Relaxed surfaces of TiTaN (P3m1)

Miller indices refer to the conventional cell with roughly a = 3.0 Å, c = 4.8 Å. A slab's termination, or an adsorbate's site, needn't be the most stable one. Unless it was free, the lattice is the bulk crystal's, which may come from another functional.

A (0001) slab (2 N, 2 Ta and 2 Ti atoms), relaxed in r2SCAN with the first 3 atoms held:
6
Lattice="3.0257 0 0 -1.5129 2.6203 0 0 0 22.1908" pbc="T T F"
Ta 0 1.747 6.233
N 1.513 0.873 7.518
Ti 0 0 8.654
Ta 0 1.747 11.066
N 1.513 0.873 12.365
Ti 0 0 13.457

A (0001) slab with O added as an adsorbate (8 N, 1 O, 8 Ta and 8 Ti atoms), relaxed in r2SCAN with the first 12 atoms held:
25
Lattice="6.0514 0 0 -3.0257 5.2407 0 0 0 22.1908" pbc="T T F"
Ta 0 1.747 6.233
Ta 3.026 1.747 6.233
Ta -1.513 4.367 6.233
Ta 1.513 4.367 6.233
N 1.513 0.873 7.518
N 4.539 0.873 7.518
N 0 3.494 7.518
N 3.026 3.494 7.518
Ti 0 0 8.654
Ti 3.026 0 8.654
Ti -1.513 2.62 8.654
Ti 1.513 2.62 8.654
Ta -0.01 1.741 11.061
Ta 3.039 1.741 11.061
Ta -1.512 4.368 11.068
Ta 1.514 4.381 11.061
N 1.514 0.875 12.341
N 0.001 3.494 12.341
N 3.027 3.494 12.342
N 4.54 0.874 12.359
Ti 1.514 2.621 13.368
Ti -1.512 2.666 13.53
Ti -2.986 5.218 13.53
Ti -0.039 5.218 13.529
O -1.509 4.37 14.538

A (0001) slab with O added as an adsorbate (8 N, 1 O, 8 Ta and 8 Ti atoms), relaxed in r2SCAN with the first 12 atoms held:
25
Lattice="6.0514 0 0 -3.0257 5.2407 0 0 0 22.1908" pbc="T T F"
Ta 0 1.747 6.233
Ta 3.026 1.747 6.233
Ta -1.513 4.367 6.233
Ta 1.513 4.367 6.233
N 1.513 0.873 7.518
N 4.539 0.873 7.518
N 0 3.494 7.518
N 3.026 3.494 7.518
Ti 0 0 8.654
Ti 3.026 0 8.654
Ti -1.513 2.62 8.654
Ti 1.513 2.62 8.654
Ta 0.01 1.752 11.037
Ta 3.016 1.752 11.037
Ta 1.513 4.356 11.037
Ta -1.513 4.367 11.133
N 4.539 0.873 12.205
N 1.513 0.87 12.374
N -0.003 3.495 12.374
N 3.028 3.495 12.374
Ti 1.513 2.62 13.378
Ti 3.119 0.054 13.539
Ti 5.958 0.054 13.539
Ti 4.539 2.513 13.539
O 4.539 0.873 14.636
